Relaxed surfaces of C15Hf30SbBr28TeAu (Cm)

Miller indices refer to the conventional cell with roughly a = 18.1 Å, b = 17.4 Å, c = 10.0 Å, beta = 90.1°. A slab's termination, or an adsorbate's site, needn't be the most stable one. Unless it was free, the lattice is the bulk crystal's, which may come from another functional.

A (001) slab (1 Au, 28 Br, 15 C, 30 Hf, 1 Sb and 1 Te atoms), relaxed in r2SCAN with the first 30 atoms held:
76
Lattice="12.5313 0 0 -0.4878 12.5218 0 0 0 23.9172" pbc="T T F"
C 4.301 0.674 10.745
C 0.932 1.518 10.742
C 10.089 2.349 10.725
C 6.706 3.181 10.73
C 3.34 4.025 10.74
C -0.021 4.874 10.737
C 9.126 5.697 10.73
C 5.753 6.519 10.735
C 2.374 7.361 10.746
C 11.538 8.197 10.745
C 8.151 9.027 10.74
C 4.781 9.863 10.746
C 1.409 10.698 10.749
C 10.563 11.531 10.742
C 7.173 12.353 10.737
Hf 9.626 0.415 11.92
Hf 6.244 1.234 11.882
Hf 2.862 2.075 11.893
Hf 12.003 2.887 11.92
Hf 8.642 3.741 11.865
Hf 5.27 4.576 11.878
Hf 1.9 5.409 11.89
Hf 11.053 6.235 11.882
Hf 7.676 7.077 11.878
Hf 4.299 7.917 11.887
Hf 0.929 8.758 11.895
Hf 10.082 9.581 11.893
Hf 6.712 10.413 11.89
Hf 3.329 11.253 11.895
Hf -0.062 12.112 11.946
Te 8.646 3.737 7.451
Br 9.63 0.356 7.682
Br 6.195 1.199 7.675
Br 2.858 2.062 7.675
Br 12.063 2.885 7.682
Br 5.218 4.583 7.675
Br 1.886 5.416 7.673
Br 11.086 6.284 7.675
Br 7.667 7.129 7.675
Br 4.298 7.919 7.667
Br 0.935 8.767 7.671
Br 10.094 9.586 7.675
Br 6.705 10.426 7.673
Br 3.32 11.246 7.671
Br -0.036 12.087 7.684
Hf 8.171 1.827 9.545
Hf 10.536 4.286 9.545
Hf 7.229 5.1 9.542
Hf 2.371 0.12 9.607
Hf 11.534 0.959 9.612
Hf 4.778 2.622 9.591
Hf 1.405 3.466 9.6
Hf 3.822 5.971 9.595
Hf 0.452 6.824 9.595
Hf 9.609 7.646 9.591
Hf 6.225 8.47 9.595
Hf 2.863 9.299 9.599
Hf 12.016 10.148 9.607
Hf 8.635 10.983 9.6
Hf 5.243 11.805 9.595
Br 2.433 0.116 13.815
Br 8.111 1.816 13.793
Br 4.783 2.637 13.808
Br 1.447 3.499 13.806
Br 10.544 4.346 13.793
Br 7.195 5.133 13.797
Br 3.836 5.973 13.814
Br 0.449 6.792 13.813
Br 9.595 7.639 13.808
Br 6.224 8.456 13.814
Br 2.86 9.302 13.822
Br 12.022 10.086 13.815
Br 8.604 10.94 13.806
Br 5.274 11.809 13.813
Sb 11.53 0.963 13.946
Au 11.253 1.23 16.421

A (001) slab (1 Au, 28 Br, 15 C, 30 Hf, 1 Sb and 1 Te atoms), relaxed in r2SCAN with the first 30 atoms held:
76
Lattice="12.5313 0 0 -0.4878 12.5218 0 0 0 23.9401" pbc="T T F"
Hf 8.168 1.796 12.035
Hf 10.566 4.29 12.035
Hf 7.203 5.125 12.03
Hf 2.367 0.12 12.08
Hf 11.535 0.958 12.082
Hf 4.776 2.621 12.067
Hf 1.406 3.464 12.073
Hf 3.818 5.971 12.068
Hf 0.453 6.824 12.07
Hf 9.61 7.647 12.067
Hf 6.225 8.474 12.068
Hf 2.863 9.299 12.073
Hf 12.016 10.152 12.08
Hf 8.637 10.982 12.073
Hf 5.242 11.803 12.07
C 4.301 0.674 13.217
C 0.932 1.518 13.214
C 10.089 2.349 13.198
C 6.706 3.181 13.202
C 3.34 4.025 13.213
C -0.021 4.874 13.209
C 9.126 5.697 13.202
C 5.753 6.519 13.208
C 2.374 7.361 13.219
C 11.538 8.197 13.217
C 8.151 9.027 13.213
C 4.781 9.863 13.219
C 1.409 10.698 13.221
C 10.563 11.531 13.214
C 7.173 12.353 13.209
Au 9.606 2.814 7.664
Te 8.656 3.727 9.935
Br 2.86 2.062 10.15
Br 5.223 4.581 10.148
Br 1.888 5.417 10.147
Br 7.67 7.124 10.148
Br 4.299 7.917 10.138
Br 0.935 8.768 10.144
Br 10.094 9.584 10.15
Br 6.704 10.425 10.147
Br 3.319 11.246 10.144
Br 9.626 0.346 10.162
Br 6.199 1.2 10.151
Br 12.073 2.89 10.162
Br 11.086 6.281 10.151
Br -0.037 12.088 10.154
Hf 8.642 3.741 14.345
Hf 9.667 0.423 14.42
Hf 6.248 1.234 14.358
Hf 2.859 2.075 14.372
Hf 11.998 2.846 14.42
Hf 5.266 4.577 14.355
Hf 1.898 5.406 14.367
Hf 11.054 6.23 14.358
Hf 7.675 7.081 14.355
Hf 4.301 7.916 14.364
Hf 0.927 8.766 14.371
Hf 10.081 9.584 14.372
Hf 6.715 10.414 14.367
Hf 3.321 11.255 14.371
Hf -0.092 12.141 14.431
Br 2.421 0.124 16.284
Br 8.118 1.821 16.267
Br 4.785 2.638 16.281
Br 1.446 3.494 16.28
Br 10.54 4.339 16.267
Br 7.193 5.134 16.271
Br 3.835 5.975 16.289
Br 0.447 6.792 16.285
Br 9.594 7.638 16.281
Br 6.222 8.457 16.289
Br 2.858 9.304 16.29
Br 12.014 10.098 16.284
Br 8.609 10.941 16.28
Br 5.274 11.811 16.285
Sb 11.525 0.967 16.548

A (001) slab with H added as an adsorbate (1 Au, 28 Br, 15 C, 1 H, 30 Hf, 1 Sb and 1 Te atoms), relaxed in r2SCAN with the first 60 atoms held:
77
Lattice="12.5313 0 0 -0.4878 12.5218 0 0 0 23.9172" pbc="T T F"
Te 8.646 3.737 6.201
Br 9.63 0.356 6.432
Br 6.195 1.199 6.425
Br 2.858 2.062 6.425
Br 12.063 2.885 6.432
Br 5.218 4.583 6.425
Br 1.886 5.416 6.423
Br 11.086 6.284 6.425
Br 7.667 7.129 6.425
Br 4.298 7.919 6.417
Br 0.935 8.767 6.421
Br 10.094 9.586 6.425
Br 6.705 10.426 6.423
Br 3.32 11.246 6.421
Br -0.036 12.087 6.434
Hf 8.171 1.826 8.295
Hf 4.778 2.622 8.341
Hf 1.405 3.466 8.35
Hf 10.536 4.286 8.295
Hf 7.229 5.1 8.292
Hf 3.822 5.971 8.345
Hf 0.452 6.824 8.345
Hf 9.609 7.646 8.341
Hf 6.225 8.47 8.345
Hf 2.863 9.299 8.349
Hf 8.635 10.983 8.35
Hf 5.243 11.805 8.345
Hf 2.371 0.12 8.357
Hf 11.534 0.959 8.362
Hf 12.016 10.148 8.357
C 4.301 0.674 9.495
C 0.932 1.518 9.492
C 10.089 2.349 9.475
C 6.706 3.181 9.48
C 3.34 4.025 9.49
C -0.021 4.874 9.487
C 9.126 5.697 9.48
C 5.753 6.519 9.485
C 2.374 7.361 9.496
C 11.538 8.197 9.495
C 8.151 9.027 9.49
C 4.781 9.863 9.496
C 1.409 10.698 9.499
C 10.563 11.531 9.492
C 7.173 12.353 9.487
Hf 6.244 1.234 10.632
Hf 2.862 2.075 10.643
Hf 8.642 3.741 10.615
Hf 5.27 4.576 10.628
Hf 1.9 5.409 10.64
Hf 11.053 6.235 10.632
Hf 7.676 7.077 10.628
Hf 4.299 7.917 10.637
Hf 0.929 8.758 10.645
Hf 10.082 9.581 10.643
Hf 6.712 10.413 10.64
Hf 3.329 11.253 10.645
Hf 9.626 0.415 10.67
Hf 12.003 2.887 10.67
Hf -0.062 12.112 10.696
Br 8.122 1.815 12.533
Br 4.789 2.634 12.549
Br 1.446 3.492 12.547
Br 10.546 4.335 12.531
Br 7.198 5.13 12.536
Br 9.597 7.633 12.549
Br 8.608 10.937 12.547
Br 2.432 0.117 12.556
Br 3.84 5.971 12.555
Br 0.451 6.786 12.553
Br 6.226 8.452 12.556
Br 2.863 9.298 12.561
Br 12.022 10.084 12.556
Br 5.279 11.807 12.554
Sb 11.531 0.955 12.741
Au 11.27 1.674 15.234
H 11.067 2.215 16.718

A (001) slab (1 Au, 28 Br, 15 C, 30 Hf, 1 Sb and 1 Te atoms), relaxed in r2SCAN with the first 60 atoms held:
76
Lattice="12.5313 0 0 -0.4878 12.5218 0 0 0 23.9172" pbc="T T F"
Te 8.646 3.737 6.201
Br 9.63 0.356 6.432
Br 6.195 1.199 6.425
Br 2.858 2.062 6.425
Br 12.063 2.885 6.432
Br 5.218 4.583 6.425
Br 1.886 5.416 6.423
Br 11.086 6.284 6.425
Br 7.667 7.129 6.425
Br 4.298 7.919 6.417
Br 0.935 8.767 6.421
Br 10.094 9.586 6.425
Br 6.705 10.426 6.423
Br 3.32 11.246 6.421
Br -0.036 12.087 6.434
Hf 8.171 1.826 8.295
Hf 4.778 2.622 8.341
Hf 1.405 3.466 8.35
Hf 10.536 4.286 8.295
Hf 7.229 5.1 8.292
Hf 3.822 5.971 8.345
Hf 0.452 6.824 8.345
Hf 9.609 7.646 8.341
Hf 6.225 8.47 8.345
Hf 2.863 9.299 8.349
Hf 8.635 10.983 8.35
Hf 5.243 11.805 8.345
Hf 2.371 0.12 8.357
Hf 11.534 0.959 8.362
Hf 12.016 10.148 8.357
C 4.301 0.674 9.495
C 0.932 1.518 9.492
C 10.089 2.349 9.475
C 6.706 3.181 9.48
C 3.34 4.025 9.49
C -0.021 4.874 9.487
C 9.126 5.697 9.48
C 5.753 6.519 9.485
C 2.374 7.361 9.496
C 11.538 8.197 9.495
C 8.151 9.027 9.49
C 4.781 9.863 9.496
C 1.409 10.698 9.499
C 10.563 11.531 9.492
C 7.173 12.353 9.487
Hf 6.244 1.234 10.632
Hf 2.862 2.075 10.643
Hf 8.642 3.741 10.615
Hf 5.27 4.576 10.628
Hf 1.9 5.409 10.64
Hf 11.053 6.235 10.632
Hf 7.676 7.077 10.628
Hf 4.299 7.917 10.637
Hf 0.929 8.758 10.645
Hf 10.082 9.581 10.643
Hf 6.712 10.413 10.64
Hf 3.329 11.253 10.645
Hf 9.626 0.415 10.67
Hf 12.003 2.887 10.67
Hf -0.062 12.112 10.696
Br 8.113 1.814 12.541
Br 10.545 4.344 12.541
Br 7.196 5.131 12.541
Br 2.436 0.114 12.563
Br 4.787 2.635 12.556
Br 1.451 3.498 12.553
Br 3.838 5.972 12.561
Br 0.45 6.789 12.56
Br 9.596 7.635 12.556
Br 6.225 8.453 12.561
Br 2.863 9.298 12.567
Br 12.023 10.082 12.563
Br 8.604 10.935 12.553
Br 5.277 11.808 12.56
Sb 11.533 0.96 12.7
Au 11.171 1.251 15.168

A (001) slab with OH added as an adsorbate (1 Au, 28 Br, 15 C, 1 H, 30 Hf, 1 O, 1 Sb and 1 Te atoms), relaxed in r2SCAN with the first 60 atoms held:
78
Lattice="12.5313 0 0 -0.4878 12.5218 0 0 0 23.9172" pbc="T T F"
Te 8.646 3.737 6.201
Br 9.63 0.356 6.432
Br 6.195 1.199 6.425
Br 2.858 2.062 6.425
Br 12.063 2.885 6.432
Br 5.218 4.583 6.425
Br 1.886 5.416 6.423
Br 11.086 6.284 6.425
Br 7.667 7.129 6.425
Br 4.298 7.919 6.417
Br 0.935 8.767 6.421
Br 10.094 9.586 6.425
Br 6.705 10.426 6.423
Br 3.32 11.246 6.421
Br -0.036 12.087 6.434
Hf 8.171 1.826 8.295
Hf 4.778 2.622 8.341
Hf 1.405 3.466 8.35
Hf 10.536 4.286 8.295
Hf 7.229 5.1 8.292
Hf 3.822 5.971 8.345
Hf 0.452 6.824 8.345
Hf 9.609 7.646 8.341
Hf 6.225 8.47 8.345
Hf 2.863 9.299 8.349
Hf 8.635 10.983 8.35
Hf 5.243 11.805 8.345
Hf 2.371 0.12 8.357
Hf 11.534 0.959 8.362
Hf 12.016 10.148 8.357
C 4.301 0.674 9.495
C 0.932 1.518 9.492
C 10.089 2.349 9.475
C 6.706 3.181 9.48
C 3.34 4.025 9.49
C -0.021 4.874 9.487
C 9.126 5.697 9.48
C 5.753 6.519 9.485
C 2.374 7.361 9.496
C 11.538 8.197 9.495
C 8.151 9.027 9.49
C 4.781 9.863 9.496
C 1.409 10.698 9.499
C 10.563 11.531 9.492
C 7.173 12.353 9.487
Hf 6.244 1.234 10.632
Hf 2.862 2.075 10.643
Hf 8.642 3.741 10.615
Hf 5.27 4.576 10.628
Hf 1.9 5.409 10.64
Hf 11.053 6.235 10.632
Hf 7.676 7.077 10.628
Hf 4.299 7.917 10.637
Hf 0.929 8.758 10.645
Hf 10.082 9.581 10.643
Hf 6.712 10.413 10.64
Hf 3.329 11.253 10.645
Hf 9.626 0.415 10.67
Hf 12.003 2.887 10.67
Hf -0.062 12.112 10.696
Br 8.121 1.815 12.535
Br 4.788 2.635 12.549
Br 1.45 3.496 12.549
Br 10.546 4.338 12.536
Br 7.197 5.13 12.536
Br 9.597 7.635 12.549
Br 8.609 10.941 12.547
Br 2.428 0.118 12.558
Br 3.84 5.972 12.556
Br 0.45 6.789 12.554
Br 6.226 8.453 12.555
Br 2.863 9.299 12.56
Br 12.019 10.094 12.557
Br 5.278 11.808 12.553
Sb 11.528 0.97 12.73
Au 11.25 0.883 15.207
O 10.905 0.744 17.154
H 11.574 1.266 17.61

A (001) slab with OH added as an adsorbate (1 Au, 28 Br, 15 C, 1 H, 30 Hf, 1 O, 1 Sb and 1 Te atoms), relaxed in r2SCAN with the first 31 atoms held:
78
Lattice="12.5313 0 0 -0.4878 12.5218 0 0 0 23.9172" pbc="T T F"
Au 11.261 1.222 6.245
Sb 11.53 0.963 8.722
Br 2.86 9.302 8.845
Br 2.433 0.116 8.852
Br 8.111 1.816 8.874
Br 4.783 2.637 8.859
Br 1.447 3.499 8.861
Br 10.544 4.346 8.874
Br 7.195 5.133 8.871
Br 3.836 5.973 8.854
Br 0.449 6.792 8.855
Br 9.595 7.639 8.859
Br 6.224 8.456 8.854
Br 12.022 10.086 8.852
Br 8.604 10.94 8.861
Br 5.274 11.809 8.855
Hf 9.626 0.415 10.747
Hf 12.003 2.887 10.747
Hf -0.062 12.112 10.722
Hf 6.244 1.234 10.785
Hf 2.862 2.075 10.774
Hf 8.642 3.741 10.802
Hf 5.27 4.576 10.789
Hf 1.9 5.409 10.777
Hf 11.053 6.235 10.785
Hf 7.676 7.077 10.789
Hf 4.299 7.917 10.781
Hf 0.929 8.758 10.772
Hf 10.082 9.581 10.774
Hf 6.712 10.413 10.777
Hf 3.329 11.253 10.772
C 4.302 0.676 11.925
C 0.937 1.517 11.913
C 10.084 2.354 11.927
C 6.709 3.178 11.94
C 3.324 4.02 11.934
C -0.025 4.866 11.92
C 9.138 5.682 11.939
C 5.753 6.515 11.936
C 2.376 7.358 11.926
C 11.539 8.198 11.926
C 8.156 9.031 11.933
C 4.784 9.859 11.927
C 1.4 10.707 11.919
C 10.568 11.539 11.933
C 7.182 12.357 11.938
Hf 2.365 0.128 13.073
Hf 11.558 1.048 13.085
Hf 8.178 1.829 13.136
Hf 4.762 2.625 13.086
Hf 1.317 3.438 13.098
Hf 7.25 5.089 13.136
Hf 3.813 5.953 13.083
Hf 0.449 6.815 13.082
Hf 9.617 7.63 13.083
Hf 6.232 8.464 13.08
Hf 2.859 9.3 13.073
Hf 12.011 10.164 13.072
Hf 8.649 10.99 13.08
Hf 5.246 11.81 13.078
Hf 10.605 4.213 13.157
O 12.042 2.892 14.22
Br 9.659 0.388 14.987
Br 6.182 1.209 14.99
Br 2.788 2.079 14.991
Br 5.225 4.576 14.993
Br 1.84 5.376 14.994
Br 11.103 6.247 14.991
Br 7.672 7.121 14.992
Br 4.287 7.913 14.995
Br 0.929 8.778 14.993
Br 10.097 9.584 14.993
Br 6.709 10.434 14.993
Br 3.313 11.253 14.992
Br -0.052 12.151 14.981
Te 8.711 3.717 15.224
H 12.075 2.861 15.327
Br 12.204 2.791 17.125
